Relaxed point defects in SiSe (P21/c)

Each is one defect in a periodic cell, named by the atoms that it adds and removes. Nearby atoms may have rearranged, and its site needn't be the most stable one. Unless it was free, the lattice is the bulk crystal's, which may come from another functional.

One interstitial H atom (HSe24Si24, charge +1), relaxed in HSE06:
49
Lattice="1.7483 7.9042 -6.7568 -7.3343 7.9042 -0.0005 5.5861 7.9042 6.7572" pbc="T T T"
Si 0.658 6.871 -5.223
Si 0.68 10.886 -5.224
Si 1.84 8.883 -4.825
Se -1.14 10.538 -3.882
Se -1.11 14.506 -3.894
Se -4.424 9.197 -2.863
Se 2.908 9.189 -2.835
Se -4.42 13.138 -2.844
Se 2.936 13.131 -2.848
Si -0.192 2.98 -1.851
Si -0.163 6.906 -1.833
Si -0.156 10.857 -1.83
Si -0.144 14.802 -1.834
Si -0.158 18.737 -1.828
Si 1.071 4.925 -1.516
Si 1.067 8.877 -1.493
Si 1.09 12.828 -1.521
Si 1.098 16.777 -1.53
Se -2.034 3.261 -0.523
Se -1.999 7.23 -0.502
Se -2.001 11.19 -0.512
Se -1.999 15.138 -0.533
Se 5.3 15.124 -0.523
Se -2.01 19.085 -0.526
Se 2.041 4.525 0.528
H -5.266 7.135 0.542
Se 2.064 8.554 0.54
Se -5.323 8.67 0.527
Se 2.073 12.569 0.533
Se 2.094 16.597 0.526
Se 2.06 20.682 0.529
Si -1.012 6.904 1.541
Si -1.017 10.853 1.533
Si -1.029 14.799 1.515
Si -1.025 18.737 1.511
Si 0.211 12.827 1.84
Si 0.217 16.77 1.823
Si 0.21 4.921 1.863
Si 0.217 8.876 1.86
Si 0.179 20.732 1.872
Se 4.457 10.586 2.838
Se -2.903 14.578 2.823
Se -2.87 10.619 2.863
Se 4.415 14.53 2.878
Se 1.189 9.209 3.907
Se 1.167 13.156 3.903
Si -1.959 14.777 4.89
Si -0.731 16.784 5.122
Si -0.685 12.828 5.199

One interstitial H atom (HSe24Si24, charge -1), relaxed in HSE06:
49
Lattice="1.7483 7.9042 -6.7568 -7.3343 7.9042 -0.0005 5.5861 7.9042 6.7572" pbc="T T T"
Si 0.855 10.854 -5.503
Si 0.686 6.869 -5.221
Si 1.92 8.839 -4.932
Se -1.027 10.638 -3.971
Se -1.135 14.56 -3.919
Se 2.899 9.164 -2.879
Se -4.436 13.081 -2.867
Se -4.446 9.154 -2.843
Se 2.904 13.08 -2.842
Si -0.184 10.866 -1.898
Si -0.163 14.807 -1.859
Si -0.153 6.917 -1.847
Si -0.193 18.744 -1.846
Si -0.17 2.948 -1.53
Si 1.086 4.958 -1.471
Si 1.057 8.913 -1.54
Si 1.052 12.823 -1.518
Si 1.06 16.78 -1.524
Se -2.012 7.178 -0.523
Se -2.034 11.152 -0.549
Se -2.016 15.119 -0.541
Se 5.308 15.081 -0.524
Se -2.032 19.045 -0.515
H 0.364 2.985 0.088
Se -5.297 8.481 0.524
Se 2.052 8.749 0.522
Se 2.039 12.589 0.541
Se 2.033 16.51 0.534
Se 2.026 20.429 0.524
Se 2.177 4.982 0.553
Si -1.017 6.91 1.527
Si -1.067 10.861 1.508
Si -1.061 14.809 1.525
Si -1.081 18.736 1.565
Si 0.25 4.951 1.808
Si 0.188 8.904 1.84
Si 0.168 12.833 1.84
Si 0.165 20.697 1.841
Si 0.173 16.78 1.856
Se -2.912 10.589 2.845
Se -2.916 14.512 2.842
Se 4.421 14.546 2.868
Se 4.513 10.585 2.966
Se 1.156 9.184 3.905
Se 1.136 13.118 3.901
Si -1.934 14.781 4.899
Si -0.707 12.808 5.23
Si -0.708 16.745 5.237
Se 3.342 11.064 6.174
